Relaxed crystal structures

Mn5Si (C2/m), relaxed in r2SCAN:
{"group": "C2/m", "cell": {"a": 8.585, "b": 3.772, "c": 5.438, "beta": 111.2}, "sites": [["Mn", "2a", 0, 0, 0], ["Mn", "4i", 0.3436, 0, 0.1625], ["Mn", "4i", 0.3254, 0, 0.6527], ["Si", "2c", 0, 0, 0.5]]}

NdMn4Si2 (Cmmm), relaxed in r2SCAN:
{"group": "Cmmm", "cell": {"a": 4.095, "b": 14.401, "c": 4.098}, "sites": [["Nd", "2a", 0, 0, 0], ["Mn", "4i", 0, 0.3109, 0], ["Mn", "4j", 0, 0.1903, 0.5], ["Si", "4j", 0, 0.4152, 0.5]]}

NdMn4Si2 (P42/mnm), relaxed in r2SCAN:
{"group": "P4_2/mnm", "cell": {"a": 7.751, "c": 3.913}, "sites": [["Nd", "2b", 0, 0, 0.5], ["Mn", "8i", 0.0866, 0.3452, 0], ["Si", "4g", 0.2144, 0.7856, 0]]}
